Relaxed structures from a DFT study of interstitial H near the interface of Si3N4 on Si(001)

They can include metastable forms and reference structures, such as a clean host or a free molecule. Learned potentials proposed many of the starting structures, and made any amorphous part.

A periodic cell (H19N72Si163, net moment 1 μB), relaxed in HSE06:
254
Lattice="11.5491 0 0 0 11.5491 0 0.5542 0.4135 28.1478" pbc="T T T"
N 6.864 3.524 0.037
Si 6.548 8.937 0.033
N 11.407 5.001 0.116
N 6.539 10.624 0.117
H 0.093 5.974 0.263
N 4.041 3.929 0.469
N 4.151 0.214 0.575
Si 9.702 0.445 0.798
Si 9.92 4.548 0.988
Si 9.707 8.463 0.968
Si 2.488 3.451 1.148
Si 5.641 3.793 1.216
Si 2.546 11.51 1.241
Si 2.825 7.717 1.348
Si 5.639 11.404 1.409
Si 5.215 7.826 1.561
Si 9.965 2.359 2.213
Si 2.135 5.652 2.345
Si 9.776 6.387 2.376
Si 5.893 5.8 2.51
Si 9.635 10.2 2.482
Si 5.994 1.909 2.573
Si 2.177 9.633 2.587
Si 2.275 1.798 2.707
Si 5.723 9.675 2.933
Si 8.041 2.157 3.72
Si 0.196 6.054 3.695
Si 0.207 2.15 3.779
Si 7.883 6.047 3.772
Si 0.109 9.882 3.763
Si 3.976 5.769 3.887
Si 7.834 9.848 3.954
Si 4.155 1.928 4.056
Si 3.852 9.736 4.227
Si 0.196 4.11 5.103
Si 7.943 4.076 5.112
Si 0.187 7.925 5.132
Si 0.182 0.228 5.181
Si 7.909 0.272 5.222
Si 7.869 7.885 5.238
Si 4.062 3.926 5.3
Si 3.967 7.697 5.315
Si 4.022 0.124 5.497
Si 9.846 4.062 6.509
Si 9.833 7.859 6.54
Si 9.833 0.188 6.585
Si 2.077 4.034 6.558
Si 6.037 4.033 6.556
Si 2.039 7.849 6.606
Si 5.949 7.841 6.595
Si 2.026 0.209 6.681
Si 6.033 0.19 6.681
Si 9.839 2.156 7.905
Si 9.837 5.953 7.927
Si 9.847 9.776 7.922
Si 2.058 2.158 7.98
Si 6.001 2.151 7.976
Si 2.075 5.936 7.953
Si 5.991 5.934 7.952
Si 2.092 9.774 7.962
Si 6.001 9.76 7.966
Si 4.031 2.16 9.286
Si 7.94 2.156 9.304
Si 11.709 2.16 9.344
Si 0.185 5.941 9.332
Si 4.033 5.965 9.277
Si 7.914 5.955 9.3
Si 0.195 9.755 9.339
Si 4.044 9.785 9.29
Si 7.936 9.751 9.302
Si 4.046 0.191 10.585
Si 7.939 0.182 10.574
Si 11.745 0.183 10.617
Si 4.029 4.077 10.668
Si 7.917 4.071 10.701
Si 11.743 4.071 10.737
Si 0.212 7.832 10.736
Si 7.93 7.845 10.7
Si 4.05 7.861 10.681
Si 2.132 0.218 11.949
Si 6 0.219 11.882
Si 5.953 4.092 12.02
Si 5.983 7.886 12.04
Si 9.83 11.676 11.96
Si 2.143 4.093 12.085
Si 9.828 4.076 12.089
Si 2.155 7.849 12.107
Si 9.834 7.785 12.098
Si 2.176 2.118 13.345
Si 5.94 2.11 13.265
Si 9.844 2.062 13.264
Si 9.805 9.759 13.342
Si 2.095 9.871 13.325
Si 5.995 9.899 13.277
Si 5.989 5.977 13.459
Si 2.191 5.949 13.581
Si 9.86 5.92 13.595
Si 7.889 2.021 14.522
Si 11.761 2.016 14.602
Si 4.055 10.088 14.58
Si 4.097 2.195 14.729
Si 7.878 9.752 14.682
Si 11.717 9.764 14.693
Si 7.859 5.862 14.905
Si 11.826 5.909 14.999
Si 4.166 6.056 14.964
Si 7.861 11.734 15.933
Si 4.138 8.277 15.968
Si 11.624 11.7 16.002
Si 7.964 3.749 16.059
Si 11.786 3.769 16.122
Si 7.777 7.877 16.146
Si 3.984 0.341 16.166
Si 4.46 3.996 16.186
Si 11.847 7.971 16.235
H 9.636 9.798 17.142
Si 9.698 0.678 17.304
Si 9.848 3.15 17.296
Si 9.751 8.304 17.301
Si 2.347 8.655 17.397
Si 1.917 11.741 17.434
Si 6.024 11.721 17.381
Si 5.907 8.545 17.473
H 3.102 3.215 17.605
Si 6.287 3.24 17.616
Si 1.635 3.144 17.9
N 6.088 10.151 18.172
N 2.084 10.207 18.273
N 6.289 1.579 18.44
N 2.748 7.402 18.539
N 1.401 1.498 18.56
N 5.622 7.378 18.732
H 6.367 6.696 18.831
N 9.784 3.986 18.89
H 11.574 7.169 18.881
H 6.829 10.117 18.882
N 6.651 4.339 18.951
N 1.272 4.459 19.011
N 3.994 5.077 19.431
Si 4.155 6.809 19.404
Si 9.891 11.12 19.432
Si 1.34 7.308 19.538
N 11.109 9.868 19.456
Si 9.808 8.68 19.615
Si 8.214 4.06 19.695
Si 11.279 4.207 19.819
Si 1.222 10.117 19.81
N 8.71 10.019 20.096
Si 0.652 1.276 20.151
Si 6.397 1.692 20.212
Si 5.347 4.28 20.174
Si 2.453 4.87 20.268
N 10.559 0.768 20.396
N 7.795 2.624 20.638
N 1.62 8.698 20.551
H 9.946 1.534 20.654
N 5.073 2.686 20.69
N 0.414 2.856 20.7
N 1.724 6.307 20.817
H 3.979 10.229 20.893
N 1.545 11.481 20.862
N 9.291 7.738 20.997
H 6.118 8.663 21.043
N 8.38 5.041 21.109
N 4.136 7.141 21.182
N 10.93 5.04 21.317
N 5.975 0.554 21.496
Si 2.56 7.692 21.535
H 6.502 5.756 21.597
Si 8.338 9.192 21.6
N 5.762 5.07 21.655
Si 9.584 6.136 21.711
N 6.613 9.212 21.742
N 3.068 4.348 21.815
N 3.979 10.387 21.9
Si 8.269 3.585 22.021
Si 11.213 3.463 22.088
Si 4.864 1.777 22.151
Si 4.268 5.671 22.206
Si 5.692 10.566 22.293
Si 2.637 11.449 22.252
N 3.15 1.554 22.366
N 9.745 2.76 22.41
H 11.587 8.717 22.477
Si 2.483 3.084 22.843
H 11.007 11.558 22.817
N 11.296 7.939 23.056
N 2.397 8.059 23.12
N 0.803 3.024 23.241
N 8.962 9.53 23.226
N 9.266 6.413 23.435
N 7.971 3.803 23.733
N 5.424 2.011 23.812
Si 9.808 8.076 23.833
N 2.086 10.823 23.826
N 10.878 11.517 23.826
N 8.207 0.931 23.875
Si 9.078 2.405 23.933
N 4.209 5.921 23.912
Si 1.094 7.407 23.944
N 6.044 10.805 24.004
N 1.353 5.767 24.111
H 4.42 7.912 24.248
Si 9.217 11.068 24.184
Si 2.652 9.231 24.323
Si 6.571 0.863 24.447
N 3.068 3.503 24.379
Si 8.378 5.32 24.496
H 0.598 5.253 24.552
N 4.286 8.811 24.7
Si 2.822 5.177 24.752
Si 0.787 11.527 24.785
Si 11.97 2.727 24.863
N 7.026 6.285 24.9
Si 5.479 5.623 25.021
N 10.261 2.51 25.09
Si 4.455 2.772 25.069
N 1.389 8.42 25.329
Si 5.547 9.756 25.29
N 1.281 1.469 25.55
N 10.086 8.392 25.554
N 5.22 4.121 25.789
N 11.937 4.067 25.923
N 8.792 10.82 25.857
N 9.112 4.891 26.024
N 6.564 0.993 26.189
N 11.88 10.702 26.155
N 3.917 1.707 26.316
Si 10.294 3.722 26.267
N 6.971 8.824 26.289
Si 11.649 9.028 26.263
Si 8.808 9.212 26.358
N 2.807 5.315 26.492
Si 6.752 7.059 26.452
N 4.745 10.559 26.53
N 5.177 6.499 26.569
Si 2.303 1.699 26.95
Si 5.032 0.613 27.004
H 4.027 10.021 26.993
Si 7.99 11.922 27.032
Si 4.433 5.04 27.072
Si 1.416 4.552 27.173
H 10.229 3.246 27.65
Si 8.578 5.083 27.691
N 7.771 6.576 27.703
Si 11.989 11.062 27.831
N 9.022 1.307 27.905
N 2.065 3.164 27.948
N 11.592 9.238 28.028
N 2.028 11.869 28.007
H 7.757 2.972 28.127
H 8.364 7.311 28.076
H 2.999 8.319 28.067
N 8.831 8.988 28.065

A periodic cell (H19N72Si163, charge -1), relaxed in HSE06:
254
Lattice="11.5491 0 0 0 11.5491 0 0.5542 0.4135 28.1478" pbc="T T T"
N 6.859 3.515 0.042
Si 6.55 8.928 0.009
N 11.409 4.993 0.106
N 6.544 10.615 0.111
H 0.079 5.971 0.243
N 4.035 3.935 0.46
N 4.15 0.212 0.56
Si 9.703 0.44 0.786
Si 9.713 8.46 0.943
Si 9.921 4.534 0.975
Si 2.482 3.452 1.133
Si 5.632 3.79 1.212
Si 2.544 11.51 1.223
Si 2.82 7.714 1.341
Si 5.637 11.396 1.395
Si 5.213 7.823 1.545
Si 9.961 2.35 2.21
Si 2.127 5.65 2.34
Si 9.774 6.379 2.36
Si 5.886 5.799 2.505
Si 9.634 10.191 2.47
Si 5.984 1.902 2.568
Si 2.171 9.634 2.576
Si 2.267 1.796 2.695
Si 5.717 9.669 2.922
Si 8.031 2.151 3.716
Si 0.186 6.049 3.693
Si 0.2 2.14 3.78
Si 7.879 6.044 3.763
Si 0.103 9.877 3.76
Si 3.967 5.766 3.882
Si 7.829 9.842 3.943
Si 4.144 1.922 4.051
Si 3.845 9.733 4.218
Si 0.185 4.103 5.102
Si 7.934 4.072 5.107
Si 0.173 7.921 5.134
Si 0.169 0.218 5.188
Si 7.898 0.263 5.22
Si 7.858 7.881 5.233
Si 4.051 3.922 5.295
Si 3.954 7.696 5.311
Si 4.009 0.119 5.494
Si 9.833 4.055 6.51
Si 9.816 7.857 6.546
Si 9.815 0.177 6.596
Si 2.067 4.028 6.557
Si 6.026 4.03 6.552
Si 2.027 7.845 6.607
Si 5.936 7.837 6.592
Si 2.016 0.2 6.686
Si 6.019 0.184 6.682
Si 9.822 2.15 7.912
Si 9.822 5.947 7.929
Si 9.815 9.766 7.947
Si 5.988 2.149 7.975
Si 2.047 2.153 7.984
Si 2.061 5.931 7.954
Si 5.976 5.93 7.952
Si 2.075 9.765 7.972
Si 5.98 9.753 7.97
Si 4.02 2.159 9.291
Si 7.921 2.155 9.311
Si 11.696 2.153 9.348
Si 11.72 5.934 9.333
Si 4.017 5.958 9.28
Si 7.897 5.95 9.305
Si 7.894 9.739 9.336
Si 4.028 9.774 9.303
Si 11.725 9.745 9.35
Si 4.033 0.189 10.589
Si 7.905 0.188 10.593
Si 11.729 0.177 10.623
Si 4.011 4.076 10.679
Si 7.898 4.072 10.711
Si 11.729 4.065 10.741
Si 4.027 7.846 10.697
Si 7.884 7.818 10.736
Si 11.737 7.818 10.746
Si 5.968 0.223 11.916
Si 2.122 0.209 11.951
Si 5.932 4.094 12.037
Si 9.808 11.677 11.96
Si 2.124 4.089 12.098
Si 9.813 4.085 12.093
Si 2.133 7.834 12.12
Si 5.932 7.829 12.098
Si 9.807 7.787 12.108
Si 2.158 2.108 13.349
Si 5.901 2.133 13.3
Si 9.822 2.067 13.258
Si 9.809 9.767 13.348
Si 2.094 9.863 13.323
Si 6.005 9.871 13.275
Si 2.152 5.939 13.608
Si 5.905 5.916 13.563
Si 9.824 5.928 13.604
Si 7.87 2.029 14.519
Si 11.739 2.032 14.592
Si 4.073 10.016 14.562
Si 7.887 9.73 14.687
Si 11.725 9.782 14.695
Si 4.048 2.198 14.776
Si 7.834 5.858 14.932
Si 11.782 5.956 15.009
Si 4.048 5.928 15.113
Si 7.87 11.729 15.907
Si 4.176 8.22 15.97
Si 11.649 11.726 16.006
Si 4.036 0.284 16.105
Si 7.884 3.742 16.076
Si 11.729 3.801 16.094
Si 7.847 7.871 16.178
Si 0.322 8.025 16.265
Si 4.01 3.803 16.565
H 9.615 9.799 17.156
Si 9.694 0.664 17.282
Si 9.811 3.14 17.283
Si 9.798 8.323 17.388
Si 2.427 8.695 17.391
Si 6.051 11.703 17.372
Si 2.011 11.793 17.371
Si 5.959 8.524 17.463
Si 6.184 3.212 17.642
Si 1.82 3.288 17.722
N 6.128 10.137 18.153
N 2.184 10.274 18.225
H 0.45 6.862 18.31
N 6.281 1.55 18.446
N 1.638 1.633 18.453
N 2.828 7.472 18.541
N 5.684 7.394 18.751
N 9.815 3.981 18.871
N 6.667 4.319 18.944
N 1.359 4.47 18.937
H 6.451 6.751 18.909
H 6.862 10.104 18.868
N 4.038 5.108 19.414
Si 4.192 6.852 19.39
Si 1.275 7.335 19.447
N 11.206 9.914 19.355
Si 9.959 11.093 19.384
Si 8.239 4.043 19.674
Si 10.035 8.579 19.732
Si 1.297 10.168 19.741
Si 11.344 4.238 19.758
Si 0.782 1.359 20.019
H 11.198 7.568 20.005
N 10.682 0.855 20.167
Si 6.415 1.692 20.206
Si 5.379 4.311 20.178
Si 2.482 4.913 20.224
N 8.874 10.012 20.173
H 10.053 1.624 20.358
N 1.685 8.749 20.473
N 7.835 2.593 20.607
N 5.112 2.715 20.694
N 0.498 2.906 20.651
N 1.718 6.338 20.74
N 1.618 11.55 20.778
H 3.967 10.166 20.91
H 6.109 8.673 21.043
N 8.389 5.005 21.1
N 9.175 7.712 21.056
N 4.141 7.164 21.171
N 10.937 5.043 21.272
N 5.989 0.579 21.502
Si 2.549 7.708 21.461
H 6.526 5.782 21.612
Si 8.338 9.184 21.586
N 5.776 5.107 21.661
Si 9.568 6.128 21.703
N 6.61 9.256 21.708
N 3.08 4.395 21.791
N 3.987 10.412 21.898
Si 8.309 3.547 21.992
Si 11.24 3.464 22.031
Si 4.887 1.805 22.146
Si 4.275 5.711 22.191
Si 2.652 11.492 22.203
Si 5.696 10.59 22.275
N 3.175 1.59 22.352
N 9.788 2.731 22.381
H 11.567 8.726 22.451
Si 2.5 3.121 22.807
H 11.001 11.56 22.797
N 11.285 7.942 23.026
N 2.387 8.077 23.058
N 0.821 3.044 23.206
N 8.938 9.511 23.248
N 9.296 6.372 23.45
N 8.004 3.771 23.708
N 5.439 2.028 23.811
Si 9.798 8.058 23.813
N 2.081 10.85 23.775
N 10.873 11.511 23.805
N 8.22 0.922 23.868
Si 9.116 2.383 23.904
N 4.214 5.944 23.906
Si 1.096 7.424 23.897
N 6.043 10.82 23.994
N 1.36 5.787 24.091
H 4.408 7.919 24.23
Si 9.214 11.047 24.172
Si 2.651 9.253 24.252
Si 6.583 0.872 24.438
N 3.075 3.524 24.359
H 0.596 5.272 24.512
Si 8.392 5.286 24.485
Si 2.826 5.197 24.735
N 4.277 8.826 24.666
Si 11.995 2.743 24.826
Si 0.789 11.536 24.752
N 7.041 6.26 24.893
Si 5.482 5.626 25.007
N 10.29 2.499 25.07
Si 4.455 2.783 25.054
N 1.394 8.443 25.279
Si 5.541 9.762 25.263
N 1.292 1.477 25.523
N 10.097 8.384 25.542
N 5.22 4.127 25.783
N 11.947 4.077 25.897
N 8.802 10.818 25.857
N 9.107 4.849 26.024
N 11.888 10.711 26.129
N 6.571 0.992 26.184
Si 11.657 9.034 26.225
N 3.922 1.711 26.301
Si 10.312 3.7 26.254
N 6.978 8.816 26.275
Si 8.818 9.205 26.34
Si 6.767 7.049 26.436
N 2.809 5.327 26.481
N 4.755 10.556 26.521
N 5.186 6.505 26.559
Si 2.305 1.701 26.926
Si 5.035 0.615 26.986
H 4.014 10.028 26.958
Si 7.994 11.916 27.023
Si 4.434 5.05 27.06
Si 1.419 4.557 27.152
H 10.281 3.23 27.641
Si 8.577 5.063 27.681
N 7.782 6.562 27.691
Si 11.99 11.063 27.804
N 9.018 1.308 27.903
N 2.066 3.167 27.93
N 11.595 9.243 28.001
N 2.028 11.873 27.988
H 7.749 2.961 28.131
H 8.378 7.296 28.062
H 2.99 8.313 28.061
N 8.834 8.978 28.051
